Relaxed crystal structures

Ra2LuTaO6 (Fm-3m), relaxed in r2SCAN:
{"group": "Fm-3m", "cell": {"a": 8.469}, "sites": [["Ra", "8c", 0.25, 0.25, 0.25], ["Lu", "4a", 0, 0, 0], ["Ta", "4b", 0.5, 0.5, 0.5], ["O", "24e", 0.263, 0, 0]]}
